Relaxed structures: ScAl2CNO

A uniaxial stress strained ScAl2CNO along [11-20]. Positive strain is tensile. The atoms and the rest of the lattice relaxed, so that the only stress is the imposed one.

ScAl2CNO (R-3m), relaxed in r2SCAN+rVV10:
{"group": "R-3m", "cell": {"a": 3.222, "c": 44.314}, "sites": [["Al", "6c", 0, 0, 0.1172], ["Al", "6c", 0, 0, 0.2686], ["C", "6c", 0, 0, 0.1996], ["N", "6c", 0, 0, 0.0733], ["O", "6c", 0, 0, 0.3104], ["Sc", "3a", 0, 0, 0], ["Sc", "3b", 0, 0, 0.5]]}

ScAl2CNO (R-3m), -3% uniaxial strain along [11-20], relaxed in r2SCAN:
{"group": "C2/m", "cell": {"a": 5.616, "b": 3.129, "c": 15.075, "beta": 97.21}, "sites": [["Al", "4i", 0.1162, 0, 0.3519], ["Al", "4i", 0.2318, 0.5, 0.194], ["C", "4i", 0.1974, 0, 0.5981], ["N", "4i", 0.0703, 0, 0.2214], ["O", "4i", 0.1928, 0.5, 0.0698], ["Sc", "2a", 0, 0, 0], ["Sc", "2d", 0, 0.5, 0.5]]}

ScAl2CNO (R-3m), -3% uniaxial strain along [11-20], relaxed in PBEsol:
{"group": "C2/m", "cell": {"a": 5.613, "b": 3.127, "c": 15.037, "beta": 97.21}, "sites": [["Al", "4i", 0.116, 0, 0.3526], ["Al", "4i", 0.2318, 0.5, 0.1943], ["C", "4i", 0.1972, 0, 0.5967], ["N", "4i", 0.07, 0, 0.2218], ["O", "4i", 0.1926, 0.5, 0.0694], ["Sc", "2a", 0, 0, 0], ["Sc", "2d", 0, 0.5, 0.5]]}

ScAl2CNO (R-3m), -3% uniaxial strain along [11-20], relaxed in r2SCAN+rVV10:
{"group": "C2/m", "cell": {"a": 5.609, "b": 3.126, "c": 15.045, "beta": 97.21}, "sites": [["Al", "4i", 0.116, 0, 0.3518], ["Al", "4i", 0.2318, 0.5, 0.1939], ["C", "4i", 0.1975, 0, 0.5981], ["N", "4i", 0.0701, 0, 0.2213], ["O", "4i", 0.1928, 0.5, 0.0697], ["Sc", "2a", 0, 0, 0], ["Sc", "2d", 0, 0.5, 0.5]]}

ScAl2CNO (R-3m), -3% uniaxial strain along [11-20], relaxed in HSE06:
{"group": "C2/m", "cell": {"a": 5.615, "b": 3.127, "c": 15.015, "beta": 97.3}, "sites": [["Al", "4i", 0.1164, 0, 0.352], ["Al", "4i", 0.2317, 0.5, 0.1944], ["C", "4i", 0.1974, 0, 0.598], ["N", "4i", 0.0698, 0, 0.221], ["O", "4i", 0.1921, 0.5, 0.0693], ["Sc", "2a", 0, 0, 0], ["Sc", "2d", 0, 0.5, 0.5]]}

ScAl2CNO (R-3m), -1.5% uniaxial strain along [11-20], relaxed in r2SCAN:
{"group": "C2/m", "cell": {"a": 5.605, "b": 3.178, "c": 14.977, "beta": 97.25}, "sites": [["Al", "4i", 0.1169, 0, 0.3518], ["Al", "4i", 0.2314, 0.5, 0.1943], ["C", "4i", 0.1986, 0, 0.5987], ["N", "4i", 0.0715, 0, 0.2205], ["O", "4i", 0.1908, 0.5, 0.0691], ["Sc", "2a", 0, 0, 0], ["Sc", "2d", 0, 0.5, 0.5]]}

ScAl2CNO (R-3m), -1.5% uniaxial strain along [11-20], relaxed in PBEsol:
{"group": "C2/m", "cell": {"a": 5.6, "b": 3.175, "c": 14.945, "beta": 97.24}, "sites": [["Al", "4i", 0.1169, 0, 0.3526], ["Al", "4i", 0.2315, 0.5, 0.1945], ["C", "4i", 0.1982, 0, 0.5972], ["N", "4i", 0.0715, 0, 0.221], ["O", "4i", 0.1908, 0.5, 0.0688], ["Sc", "2a", 0, 0, 0], ["Sc", "2d", 0, 0.5, 0.5]]}

ScAl2CNO (R-3m), -1.5% uniaxial strain along [11-20], relaxed in r2SCAN+rVV10:
{"group": "C2/m", "cell": {"a": 5.597, "b": 3.174, "c": 14.954, "beta": 97.24}, "sites": [["Al", "4i", 0.1167, 0, 0.3517], ["Al", "4i", 0.2314, 0.5, 0.1942], ["C", "4i", 0.1986, 0, 0.5986], ["N", "4i", 0.0715, 0, 0.2204], ["O", "4i", 0.1909, 0.5, 0.0691], ["Sc", "2a", 0, 0, 0], ["Sc", "2d", 0, 0.5, 0.5]]}

ScAl2CNO (R-3m), -1.5% uniaxial strain along [11-20], relaxed in HSE06:
{"group": "C2/m", "cell": {"a": 5.6, "b": 3.175, "c": 14.947, "beta": 97.25}, "sites": [["Al", "4i", 0.1169, 0, 0.3519], ["Al", "4i", 0.2315, 0.5, 0.1944], ["C", "4i", 0.1984, 0, 0.5983], ["N", "4i", 0.0715, 0, 0.2206], ["O", "4i", 0.1908, 0.5, 0.0689], ["Sc", "2a", 0, 0, 0], ["Sc", "2d", 0, 0.5, 0.5]]}

ScAl2CNO (R-3m), +1.5% uniaxial strain along [11-20], relaxed in r2SCAN:
{"group": "C2/m", "cell": {"a": 5.572, "b": 3.275, "c": 14.852, "beta": 97.1}, "sites": [["Al", "4i", 0.1175, 0, 0.3515], ["Al", "4i", 0.2315, 0.5, 0.1942], ["C", "4i", 0.2008, 0, 0.5992], ["N", "4i", 0.0752, 0, 0.2197], ["O", "4i", 0.1884, 0.5, 0.0685], ["Sc", "2a", 0, 0, 0], ["Sc", "2d", 0, 0.5, 0.5]]}

ScAl2CNO (R-3m), +1.5% uniaxial strain along [11-20], relaxed in PBEsol:
{"group": "C2/m", "cell": {"a": 5.567, "b": 3.272, "c": 14.81, "beta": 97.12}, "sites": [["Al", "4i", 0.118, 0, 0.3523], ["Al", "4i", 0.2316, 0.5, 0.1945], ["C", "4i", 0.2002, 0, 0.5978], ["N", "4i", 0.0756, 0, 0.22], ["O", "4i", 0.1883, 0.5, 0.0681], ["Sc", "2a", 0, 0, 0], ["Sc", "2d", 0, 0.5, 0.5]]}

ScAl2CNO (R-3m), +1.5% uniaxial strain along [11-20], relaxed in r2SCAN+rVV10:
{"group": "C2/m", "cell": {"a": 5.565, "b": 3.271, "c": 14.822, "beta": 97.11}, "sites": [["Al", "4i", 0.1175, 0, 0.3514], ["Al", "4i", 0.2314, 0.5, 0.1941], ["C", "4i", 0.2007, 0, 0.5992], ["N", "4i", 0.0752, 0, 0.2195], ["O", "4i", 0.1883, 0.5, 0.0685], ["Sc", "2a", 0, 0, 0], ["Sc", "2d", 0, 0.5, 0.5]]}

ScAl2CNO (R-3m), +1.5% uniaxial strain along [11-20], relaxed in HSE06:
{"group": "C2/m", "cell": {"a": 5.567, "b": 3.272, "c": 14.819, "beta": 97.1}, "sites": [["Al", "4i", 0.1175, 0, 0.3516], ["Al", "4i", 0.2315, 0.5, 0.1943], ["C", "4i", 0.2007, 0, 0.5989], ["N", "4i", 0.0752, 0, 0.2197], ["O", "4i", 0.1884, 0.5, 0.0683], ["Sc", "2a", 0, 0, 0], ["Sc", "2d", 0, 0.5, 0.5]]}

ScAl2CNO (R-3m), +3% uniaxial strain along [11-20], relaxed in r2SCAN:
{"group": "C2/m", "cell": {"a": 5.557, "b": 3.323, "c": 14.786, "beta": 97.02}, "sites": [["Al", "4i", 0.1176, 0, 0.3512], ["Al", "4i", 0.2316, 0.5, 0.1941], ["C", "4i", 0.2019, 0, 0.5996], ["N", "4i", 0.0771, 0, 0.2191], ["O", "4i", 0.1872, 0.5, 0.0682], ["Sc", "2a", 0, 0, 0], ["Sc", "2d", 0, 0.5, 0.5]]}

ScAl2CNO (R-3m), +3% uniaxial strain along [11-20], relaxed in PBEsol:
{"group": "C2/m", "cell": {"a": 5.55, "b": 3.32, "c": 14.742, "beta": 97.05}, "sites": [["Al", "4i", 0.1184, 0, 0.3521], ["Al", "4i", 0.2318, 0.5, 0.1944], ["C", "4i", 0.2012, 0, 0.5982], ["N", "4i", 0.0776, 0, 0.2195], ["O", "4i", 0.1871, 0.5, 0.0678], ["Sc", "2a", 0, 0, 0], ["Sc", "2d", 0, 0.5, 0.5]]}

ScAl2CNO (R-3m), +3% uniaxial strain along [11-20], relaxed in r2SCAN+rVV10:
{"group": "C2/m", "cell": {"a": 5.55, "b": 3.319, "c": 14.755, "beta": 97.03}, "sites": [["Al", "4i", 0.1177, 0, 0.3511], ["Al", "4i", 0.2315, 0.5, 0.194], ["C", "4i", 0.2018, 0, 0.5996], ["N", "4i", 0.0771, 0, 0.219], ["O", "4i", 0.1871, 0.5, 0.0681], ["Sc", "2a", 0, 0, 0], ["Sc", "2d", 0, 0.5, 0.5]]}

ScAl2CNO (R-3m), +3% uniaxial strain along [11-20], relaxed in HSE06:
{"group": "C2/m", "cell": {"a": 5.551, "b": 3.32, "c": 14.753, "beta": 97.01}, "sites": [["Al", "4i", 0.1176, 0, 0.3513], ["Al", "4i", 0.2315, 0.5, 0.1943], ["C", "4i", 0.2019, 0, 0.5993], ["N", "4i", 0.077, 0, 0.2192], ["O", "4i", 0.1872, 0.5, 0.068], ["Sc", "2a", 0, 0, 0], ["Sc", "2d", 0, 0.5, 0.5]]}

ScAl2CNO (R-3m), +3% uniaxial strain along [11-20], other dimensions held, relaxed in r2SCAN:
{"group": "C2/m", "cell": {"a": 5.588, "b": 3.323, "c": 14.919, "beta": 97.17}, "sites": [["Al", "4i", 0.1171, 0, 0.3514], ["Al", "4i", 0.2312, 0.5, 0.1939], ["C", "4i", 0.2018, 0, 0.5994], ["N", "4i", 0.0762, 0, 0.2195], ["O", "4i", 0.1879, 0.5, 0.0683], ["Sc", "2a", 0, 0, 0], ["Sc", "2d", 0, 0.5, 0.5]]}

ScAl2CNO (R-3m), +3% uniaxial strain along [11-20], other dimensions held, relaxed in PBEsol:
{"group": "C2/m", "cell": {"a": 5.583, "b": 3.32, "c": 14.877, "beta": 97.19}, "sites": [["Al", "4i", 0.1177, 0, 0.3523], ["Al", "4i", 0.2314, 0.5, 0.1943], ["C", "4i", 0.2011, 0, 0.598], ["N", "4i", 0.0766, 0, 0.2198], ["O", "4i", 0.1878, 0.5, 0.0678], ["Sc", "2a", 0, 0, 0], ["Sc", "2d", 0, 0.5, 0.5]]}

ScAl2CNO (R-3m), +3% uniaxial strain along [11-20], other dimensions held, relaxed in r2SCAN+rVV10:
{"group": "C2/m", "cell": {"a": 5.581, "b": 3.319, "c": 14.888, "beta": 97.18}, "sites": [["Al", "4i", 0.1172, 0, 0.3513], ["Al", "4i", 0.2311, 0.5, 0.1938], ["C", "4i", 0.2017, 0, 0.5994], ["N", "4i", 0.0762, 0, 0.2193], ["O", "4i", 0.1878, 0.5, 0.0682], ["Sc", "2a", 0, 0, 0], ["Sc", "2d", 0, 0.5, 0.5]]}

ScAl2CNO (R-3m), +3% uniaxial strain along [11-20], other dimensions held, relaxed in HSE06:
{"group": "C2/m", "cell": {"a": 5.583, "b": 3.32, "c": 14.884, "beta": 97.18}, "sites": [["Al", "4i", 0.1171, 0, 0.3515], ["Al", "4i", 0.2312, 0.5, 0.1941], ["C", "4i", 0.2018, 0, 0.5991], ["N", "4i", 0.0761, 0, 0.2195], ["O", "4i", 0.1879, 0.5, 0.068], ["Sc", "2a", 0, 0, 0], ["Sc", "2d", 0, 0.5, 0.5]]}
